Relaxed structures: Cmcm Pd3S(001) on P-3m1 La2O2S(0001)

6 cells of Pd3S(001) on 8 of La2O2S(0001), with [100] along [1-100]; the film is strained by +0.6% and −5.0% in the plane and +3.9% along its normal. The learned potential PET-MAD placed the film on the substrate, for up to three pairs of terminations. DFT then relaxed up to 6 Å on each side of the interface, with the rest of the substrate held and the rest of the film rigid, and the same atoms of each slab alone.

The interface (48 La, 48 O, 72 Pd and 48 S atoms), relaxed in r2SCAN+rVV10:
216
Lattice="0 7.0017 0 -16.1697 0 0 0 0 46.08" pbc="T T F"
O -12.132 2.33 6.947
O -8.09 2.33 6.947
O -4.048 2.33 6.947
O -0.005 2.33 6.947
O -14.154 5.831 6.947
O -10.111 5.831 6.947
O -6.069 5.831 6.947
O -2.026 5.831 6.947
La -14.155 1.164 7.516
La -10.112 1.164 7.516
La -6.07 1.164 7.516
La -2.027 1.164 7.516
La -12.133 4.665 7.516
La -8.091 4.665 7.516
La -4.048 4.665 7.516
La -0.006 4.665 7.516
S -12.132 0.001 9.483
S -8.09 0.001 9.483
S -4.047 0.001 9.483
S -0.005 0.001 9.483
S -14.153 3.501 9.483
S -10.111 3.501 9.483
S -6.069 3.501 9.483
S -2.026 3.501 9.483
La -12.134 2.331 11.44
La -8.092 2.331 11.44
La -4.049 2.331 11.44
La -0.007 2.331 11.44
La -14.155 5.832 11.44
La -10.113 5.832 11.44
La -6.071 5.832 11.44
La -2.028 5.832 11.44
O -14.148 1.167 12.072
O -10.106 1.167 12.072
O -6.064 1.167 12.072
O -2.021 1.167 12.072
O -12.127 4.668 12.072
O -8.085 4.668 12.072
O -4.042 4.668 12.072
O 0 4.668 12.072
O -12.127 2.334 13.852
O -8.085 2.334 13.852
O -4.042 2.334 13.852
O 0 2.334 13.852
O -14.148 5.835 13.852
O -10.106 5.835 13.852
O -6.064 5.835 13.852
O -2.021 5.835 13.852
La -14.148 1.167 14.487
La -10.106 1.167 14.487
La -6.064 1.167 14.487
La -2.021 1.167 14.487
La -12.127 4.668 14.487
La -8.085 4.668 14.487
La -4.042 4.668 14.487
La 0 4.668 14.487
S -12.127 0 16.428
S -8.085 0 16.428
S -4.042 0 16.428
S 0 0 16.428
S -14.148 3.501 16.428
S -10.106 3.501 16.428
S -6.064 3.501 16.428
S -2.021 3.501 16.428
La -12.127 2.334 18.369
La -8.085 2.334 18.369
La -4.042 2.334 18.369
La 0 2.334 18.369
La -14.148 5.835 18.369
La -10.106 5.835 18.369
La -6.064 5.835 18.369
La -2.021 5.835 18.369
O -14.148 1.167 19.004
O -10.106 1.167 19.004
O -6.064 1.167 19.004
O -2.021 1.167 19.004
O -12.127 4.668 19.004
O -8.085 4.668 19.004
O -4.042 4.668 19.004
O 0 4.668 19.004
O -12.127 2.334 20.784
O -8.085 2.334 20.784
O -4.042 2.334 20.784
O 0 2.334 20.784
O -14.148 5.835 20.784
O -10.106 5.835 20.784
O -6.064 5.835 20.784
O -2.021 5.835 20.784
La -14.146 1.17 21.411
La -10.108 1.176 21.418
La -6.068 1.161 21.425
La -2.019 1.163 21.423
La -16.167 4.665 21.416
La -12.126 4.677 21.414
La -8.088 4.67 21.421
La -4.043 4.662 21.426
S -12.139 0.053 23.313
S -14.151 3.506 23.332
S -10.087 3.541 23.33
S -16.154 6.994 23.344
S -6.084 3.479 23.416
S -2.019 3.479 23.363
S -8.066 6.99 23.384
S -4.07 6.96 23.4
La -16.083 2.309 25.283
La -4.062 2.255 25.315
La -8.174 2.358 25.342
La -12.089 2.48 25.278
La -1.992 5.772 25.299
La -14.093 5.878 25.258
La -10.17 5.968 25.275
La -6.144 5.779 25.386
O -1.902 1.153 25.695
O -12.141 4.763 25.748
O -10.178 1.241 25.788
O -3.974 4.585 25.804
O -16.13 4.663 25.779
O -6.06 1.053 25.931
O -14.054 1.185 25.884
O -8.269 4.612 26.018
Pd -12.75 0.651 27.62
Pd -9.829 4.212 27.586
Pd -7.261 0.745 27.676
Pd -2.246 0.846 27.706
Pd -15.348 4.19 27.714
Pd -4.767 4.235 27.704
S -11.601 4.194 29.091
Pd -10.857 6.362 29.143
S -14.389 0.681 29.244
S -8.951 0.705 29.182
Pd -10.847 2.044 29.16
Pd -0.099 2.034 29.225
Pd -13.531 2.845 29.25
S -0.926 4.184 29.217
Pd -2.781 5.553 29.171
Pd -8.149 2.85 29.33
S -6.292 4.214 29.334
Pd -13.522 5.538 29.281
Pd -8.16 5.573 29.291
Pd -0.115 6.363 29.252
S -3.618 0.691 29.435
Pd -5.455 2.072 29.357
Pd -5.479 6.372 29.396
Pd -2.796 2.894 29.518
Pd -15.455 4.198 30.848
Pd -10.063 4.204 30.844
Pd -12.728 0.703 30.851
Pd -7.374 0.697 30.92
Pd -1.928 0.659 30.953
Pd -4.66 4.24 30.965
S -11.12 0.699 32.513
Pd -14.592 2.052 32.496
Pd -9.234 2.052 32.501
Pd -3.827 2.062 32.513
Pd -1.116 2.842 32.508
Pd -11.914 2.851 32.471
Pd -6.54 2.852 32.511
S -13.81 4.195 32.499
S -8.442 4.202 32.514
Pd -11.915 5.547 32.489
Pd -1.11 5.542 32.541
Pd -6.546 5.557 32.534
Pd -14.591 6.343 32.476
Pd -9.239 6.35 32.5
S -5.725 0.704 32.553
S -0.292 0.694 32.568
S -2.998 4.208 32.569
Pd -3.832 6.356 32.563
Pd -12.769 0.699 34.152
Pd -7.379 0.699 34.152
Pd -1.99 0.699 34.152
Pd -15.464 4.2 34.152
Pd -10.074 4.2 34.152
Pd -4.684 4.2 34.152
S -14.403 0.694 35.784
S -9.014 0.694 35.784
S -3.624 0.694 35.784
Pd -10.896 2.04 35.793
Pd -5.506 2.04 35.793
Pd -0.116 2.04 35.793
Pd -13.593 2.854 35.79
Pd -8.203 2.854 35.79
Pd -2.813 2.854 35.79
S -11.709 4.195 35.784
S -6.319 4.195 35.784
S -0.929 4.195 35.784
Pd -13.591 5.541 35.793
Pd -8.201 5.541 35.793
Pd -2.811 5.541 35.793
Pd -10.898 6.354 35.79
Pd -5.508 6.354 35.79
Pd -0.118 6.354 35.79
Pd -12.782 0.698 37.434
Pd -7.392 0.698 37.434
Pd -2.002 0.698 37.434
Pd -15.477 4.199 37.434
Pd -10.087 4.199 37.434
Pd -4.697 4.199 37.434
Pd -14.701 2.047 38.973
Pd -9.311 2.047 38.973
Pd -3.921 2.047 38.973
Pd -12.009 2.851 38.966
Pd -6.619 2.851 38.966
Pd -1.229 2.851 38.966
Pd -12.006 5.548 38.973
Pd -6.616 5.548 38.973
Pd -1.226 5.548 38.973
Pd -14.704 6.352 38.966
Pd -9.314 6.352 38.966
Pd -3.924 6.352 38.966
S -11.178 0.7 39.149
S -5.788 0.7 39.149
S -0.398 0.7 39.149
S -13.873 4.201 39.149
S -8.483 4.201 39.149
S -3.093 4.201 39.149

The strained slab of Cmcm Pd3S(001) alone (72 Pd and 24 S atoms), relaxed in r2SCAN+rVV10:
96
Lattice="0 7.0017 0 -16.1697 0 0 0 0 25.6" pbc="T T F"
Pd -12.664 0.709 7.115
Pd -7.274 0.709 7.115
Pd -1.885 0.709 7.115
Pd -15.359 4.21 7.115
Pd -9.969 4.21 7.115
Pd -4.579 4.21 7.115
S -14.341 0.708 8.589
S -8.951 0.708 8.589
S -3.561 0.708 8.589
S -11.646 4.209 8.589
S -6.256 4.209 8.589
S -0.866 4.209 8.589
Pd -10.817 2.056 8.651
Pd -5.428 2.056 8.651
Pd -0.038 2.056 8.651
Pd -13.513 2.862 8.653
Pd -8.123 2.862 8.653
Pd -2.733 2.862 8.653
Pd -13.512 5.557 8.651
Pd -8.123 5.557 8.651
Pd -2.733 5.557 8.651
Pd -10.818 6.363 8.653
Pd -5.428 6.363 8.653
Pd -0.038 6.363 8.653
Pd -12.716 0.708 10.263
Pd -7.326 0.708 10.263
Pd -1.936 0.708 10.263
Pd -15.411 4.209 10.263
Pd -10.021 4.209 10.263
Pd -4.631 4.209 10.263
S -11.089 0.708 11.904
S -5.699 0.708 11.904
S -0.31 0.708 11.904
Pd -14.588 2.059 11.882
Pd -9.198 2.059 11.882
Pd -3.808 2.059 11.882
Pd -11.893 2.859 11.882
Pd -6.503 2.859 11.882
Pd -1.113 2.859 11.882
S -13.784 4.209 11.904
S -8.394 4.209 11.904
S -3.005 4.209 11.904
Pd -11.893 5.56 11.882
Pd -6.503 5.56 11.882
Pd -1.113 5.56 11.882
Pd -14.588 6.36 11.882
Pd -9.198 6.36 11.882
Pd -3.808 6.36 11.882
Pd -12.747 0.708 13.523
Pd -7.357 0.708 13.523
Pd -1.967 0.708 13.523
Pd -15.442 4.209 13.523
Pd -10.052 4.209 13.523
Pd -4.662 4.209 13.523
S -14.381 0.703 15.155
S -8.991 0.703 15.155
S -3.602 0.703 15.155
Pd -10.873 2.05 15.164
Pd -5.484 2.05 15.164
Pd -0.094 2.05 15.164
Pd -13.571 2.863 15.162
Pd -8.181 2.863 15.162
Pd -2.791 2.863 15.162
S -11.686 4.204 15.155
S -6.296 4.204 15.155
S -0.907 4.204 15.155
Pd -13.569 5.55 15.164
Pd -8.179 5.55 15.164
Pd -2.789 5.55 15.164
Pd -10.876 6.364 15.162
Pd -5.486 6.364 15.162
Pd -0.096 6.364 15.162
Pd -12.76 0.707 16.805
Pd -7.37 0.707 16.805
Pd -1.98 0.707 16.805
Pd -15.455 4.208 16.805
Pd -10.065 4.208 16.805
Pd -4.675 4.208 16.805
Pd -14.678 2.056 18.344
Pd -9.289 2.056 18.344
Pd -3.899 2.056 18.344
Pd -11.987 2.86 18.337
Pd -6.597 2.86 18.337
Pd -1.207 2.86 18.337
Pd -11.984 5.557 18.344
Pd -6.594 5.557 18.344
Pd -1.204 5.557 18.344
Pd -14.682 6.361 18.337
Pd -9.292 6.361 18.337
Pd -3.902 6.361 18.337
S -11.156 0.709 18.52
S -5.766 0.709 18.52
S -0.376 0.709 18.52
S -13.851 4.21 18.52
S -8.461 4.21 18.52
S -3.071 4.21 18.52

The interface (48 La, 48 O, 72 Pd and 48 S atoms), relaxed in r2SCAN+rVV10:
216
Lattice="0 7.0017 0 -16.1697 0 0 0 0 46.08" pbc="T T F"
O -12.132 2.33 6.659
O -8.09 2.33 6.659
O -4.048 2.33 6.659
O -0.005 2.33 6.659
O -14.154 5.831 6.659
O -10.111 5.831 6.659
O -6.069 5.831 6.659
O -2.026 5.831 6.659
La -14.155 1.164 7.228
La -10.112 1.164 7.228
La -6.07 1.164 7.228
La -2.027 1.164 7.228
La -12.133 4.665 7.228
La -8.091 4.665 7.228
La -4.048 4.665 7.228
La -0.006 4.665 7.228
S -12.132 0.001 9.195
S -8.09 0.001 9.195
S -4.047 0.001 9.195
S -0.005 0.001 9.195
S -14.153 3.501 9.195
S -10.111 3.501 9.195
S -6.069 3.501 9.195
S -2.026 3.501 9.195
La -12.134 2.331 11.152
La -8.092 2.331 11.152
La -4.049 2.331 11.152
La -0.007 2.331 11.152
La -14.155 5.832 11.152
La -10.113 5.832 11.152
La -6.071 5.832 11.152
La -2.028 5.832 11.152
O -14.148 1.167 11.784
O -10.106 1.167 11.784
O -6.064 1.167 11.784
O -2.021 1.167 11.784
O -12.127 4.668 11.784
O -8.085 4.668 11.784
O -4.042 4.668 11.784
O 0 4.668 11.784
O -12.127 2.334 13.564
O -8.085 2.334 13.564
O -4.042 2.334 13.564
O 0 2.334 13.564
O -14.148 5.835 13.564
O -10.106 5.835 13.564
O -6.064 5.835 13.564
O -2.021 5.835 13.564
La -14.148 1.167 14.199
La -10.106 1.167 14.199
La -6.064 1.167 14.199
La -2.021 1.167 14.199
La -12.127 4.668 14.199
La -8.085 4.668 14.199
La -4.042 4.668 14.199
La 0 4.668 14.199
S -12.127 0 16.14
S -8.085 0 16.14
S -4.042 0 16.14
S 0 0 16.14
S -14.148 3.501 16.14
S -10.106 3.501 16.14
S -6.064 3.501 16.14
S -2.021 3.501 16.14
La -12.127 2.334 18.081
La -8.085 2.334 18.081
La -4.042 2.334 18.081
La 0 2.334 18.081
La -14.148 5.835 18.081
La -10.106 5.835 18.081
La -6.064 5.835 18.081
La -2.021 5.835 18.081
O -14.148 1.167 18.716
O -10.106 1.167 18.716
O -6.064 1.167 18.716
O -2.021 1.167 18.716
O -12.127 4.668 18.716
O -8.085 4.668 18.716
O -4.042 4.668 18.716
O 0 4.668 18.716
O -12.127 2.334 20.496
O -8.085 2.334 20.496
O -4.042 2.334 20.496
O 0 2.334 20.496
O -14.148 5.835 20.496
O -10.106 5.835 20.496
O -6.064 5.835 20.496
O -2.021 5.835 20.496
La -14.154 1.176 21.128
La -10.104 1.166 21.128
La -6.063 1.157 21.133
La -2.02 1.17 21.135
La -12.131 4.674 21.127
La -8.082 4.66 21.132
La -4.04 4.664 21.135
La -0.003 4.675 21.131
S -16.154 0.031 23.072
S -12.122 0.04 23.056
S -6.091 3.438 23.098
S -14.171 3.545 23.057
S -10.072 3.486 23.072
S -2.008 3.518 23.058
S -8.077 6.958 23.11
S -4.069 6.985 23.07
La -4.013 2.315 25.028
La -12.141 2.43 24.955
La -0.026 2.381 25.026
La -10.148 5.805 25.01
La -14.12 5.918 25.001
La -2.051 5.886 25.017
La -8.085 2.216 25.072
La -6.02 5.701 25.062
O -12.155 4.759 25.422
O -2.014 1.207 25.455
O -4.001 4.599 25.452
O -16.162 4.773 25.548
O -6.042 0.973 25.621
O -10.16 1.148 25.565
O -14.136 1.34 25.562
O -8.14 4.517 25.586
Pd -10.701 0.892 27.781
Pd -5.35 0.876 27.765
S -6.044 3.106 27.84
Pd -7.938 4.526 27.784
Pd -16.086 4.937 27.766
Pd -13.483 1.565 27.854
S -3.419 6.412 27.877
S -11.579 2.988 28.029
S -0.816 2.849 28.081
Pd -2.664 4.221 28.14
S -14.243 6.39 28.074
S -8.853 6.596 28.121
Pd -16.121 0.682 28.313
Pd -2.654 1.505 28.325
Pd -7.895 1.752 28.342
Pd -10.649 5.14 28.347
Pd -13.374 4.301 28.505
Pd -5.276 5.227 28.529
Pd -4.6 2.835 29.677
Pd -9.987 2.878 29.708
Pd -15.389 2.955 29.722
Pd -1.827 6.284 29.694
Pd -12.591 6.668 29.688
Pd -7.323 6.452 29.79
Pd -1.086 1.54 31.234
Pd -11.869 4.342 31.204
Pd -3.753 0.744 31.269
Pd -14.563 0.792 31.341
Pd -6.452 1.586 31.35
S -8.354 2.941 31.343
Pd -6.458 4.273 31.277
Pd -3.771 5.043 31.256
Pd -14.533 5.101 31.272
Pd -9.158 0.793 31.38
Pd -11.856 1.637 31.446
S -13.754 2.939 31.365
S -2.983 2.901 31.372
Pd -1.076 4.245 31.409
Pd -9.173 5.075 31.35
S -5.65 6.429 31.386
S -0.27 6.401 31.38
S -11.046 6.477 31.378
Pd -15.402 2.933 32.981
Pd -10.012 2.933 32.981
Pd -4.622 2.933 32.981
Pd -12.707 6.434 32.981
Pd -7.317 6.434 32.981
Pd -1.927 6.434 32.981
Pd -10.842 0.774 34.618
Pd -5.452 0.774 34.618
Pd -0.063 0.774 34.618
Pd -13.539 1.587 34.617
Pd -8.149 1.587 34.617
Pd -2.76 1.587 34.617
S -11.658 2.93 34.612
S -6.268 2.93 34.612
S -0.878 2.93 34.612
Pd -13.537 4.275 34.618
Pd -8.147 4.275 34.618
Pd -2.758 4.275 34.618
Pd -10.844 5.088 34.617
Pd -5.455 5.088 34.617
Pd -0.065 5.088 34.617
S -14.352 6.431 34.612
S -8.963 6.431 34.612
S -3.573 6.431 34.612
Pd -15.404 2.932 36.248
Pd -10.014 2.932 36.248
Pd -4.625 2.932 36.248
Pd -12.709 6.433 36.248
Pd -7.319 6.433 36.248
Pd -1.93 6.433 36.248
Pd -14.615 0.774 37.843
Pd -9.225 0.774 37.843
Pd -3.835 0.774 37.843
Pd -11.921 1.592 37.832
Pd -6.532 1.592 37.832
Pd -1.142 1.592 37.832
Pd -11.92 4.275 37.843
Pd -6.53 4.275 37.843
Pd -1.14 4.275 37.843
Pd -14.616 5.093 37.832
Pd -9.226 5.093 37.832
Pd -3.837 5.093 37.832
S -13.783 2.936 37.956
S -8.393 2.936 37.956
S -3.003 2.936 37.956
S -11.088 6.437 37.956
S -5.698 6.437 37.956
S -0.308 6.437 37.956
Pd -15.48 2.934 39.424
Pd -10.09 2.934 39.424
Pd -4.7 2.934 39.424
Pd -12.785 6.435 39.424
Pd -7.395 6.435 39.424
Pd -2.005 6.435 39.424

The strained slab of Cmcm Pd3S(001) alone (72 Pd and 24 S atoms), relaxed in r2SCAN+rVV10:
96
Lattice="0 7.0017 0 -16.1697 0 0 0 0 25.6" pbc="T T F"
S -11.506 2.925 6.997
S -6.116 2.925 6.997
S -0.726 2.925 6.998
S -14.201 6.426 6.997
S -8.811 6.426 6.997
S -3.421 6.426 6.998
Pd -16.058 0.781 7.356
Pd -10.668 0.781 7.355
Pd -5.277 0.782 7.36
Pd -13.363 1.567 7.356
Pd -7.972 1.567 7.358
Pd -2.583 1.568 7.359
Pd -13.362 4.283 7.357
Pd -7.973 4.282 7.355
Pd -2.583 4.283 7.354
Pd -16.057 5.068 7.357
Pd -10.668 5.068 7.359
Pd -5.279 5.069 7.352
Pd -15.307 2.924 8.816
Pd -9.917 2.924 8.816
Pd -4.527 2.927 8.816
Pd -12.612 6.426 8.816
Pd -7.222 6.424 8.816
Pd -1.832 6.425 8.816
Pd -14.508 0.772 10.387
Pd -9.118 0.771 10.386
Pd -3.729 0.772 10.385
Pd -11.813 1.577 10.386
Pd -6.423 1.577 10.383
Pd -1.034 1.577 10.385
Pd -11.813 4.272 10.385
Pd -6.424 4.272 10.389
Pd -1.033 4.272 10.386
Pd -14.508 5.078 10.385
Pd -9.119 5.078 10.385
Pd -3.728 5.079 10.387
S -13.714 2.925 10.489
S -8.324 2.925 10.489
S -2.934 2.925 10.489
S -11.019 6.426 10.489
S -5.629 6.425 10.489
S -0.239 6.426 10.489
Pd -15.377 2.924 12.076
Pd -9.987 2.924 12.076
Pd -4.597 2.924 12.076
Pd -12.682 6.425 12.076
Pd -7.292 6.425 12.076
Pd -1.902 6.425 12.076
Pd -10.817 0.766 13.714
Pd -5.427 0.766 13.714
Pd -0.037 0.766 13.714
Pd -13.514 1.579 13.712
Pd -8.124 1.579 13.712
Pd -2.734 1.579 13.712
S -11.633 2.922 13.707
S -6.243 2.922 13.707
S -0.853 2.922 13.707
Pd -13.512 4.266 13.714
Pd -8.122 4.266 13.714
Pd -2.732 4.266 13.714
Pd -10.819 5.079 13.712
Pd -5.429 5.079 13.712
Pd -0.04 5.079 13.712
S -14.327 6.422 13.707
S -8.938 6.422 13.707
S -3.548 6.422 13.707
Pd -15.379 2.923 15.344
Pd -9.989 2.923 15.344
Pd -4.599 2.923 15.344
Pd -12.684 6.424 15.344
Pd -7.294 6.424 15.344
Pd -1.905 6.424 15.344
Pd -14.59 0.765 16.939
Pd -9.2 0.765 16.939
Pd -3.81 0.765 16.939
Pd -11.896 1.583 16.928
Pd -6.506 1.583 16.928
Pd -1.117 1.583 16.928
Pd -11.895 4.266 16.939
Pd -6.505 4.266 16.939
Pd -1.115 4.266 16.939
Pd -14.591 5.084 16.928
Pd -9.201 5.084 16.928
Pd -3.812 5.084 16.928
S -13.758 2.927 17.052
S -8.368 2.927 17.052
S -2.978 2.927 17.052
S -11.063 6.428 17.052
S -5.673 6.428 17.052
S -0.283 6.428 17.052
Pd -15.455 2.926 18.52
Pd -10.065 2.926 18.52
Pd -4.675 2.926 18.52
Pd -12.76 6.426 18.52
Pd -7.37 6.426 18.52
Pd -1.98 6.426 18.52
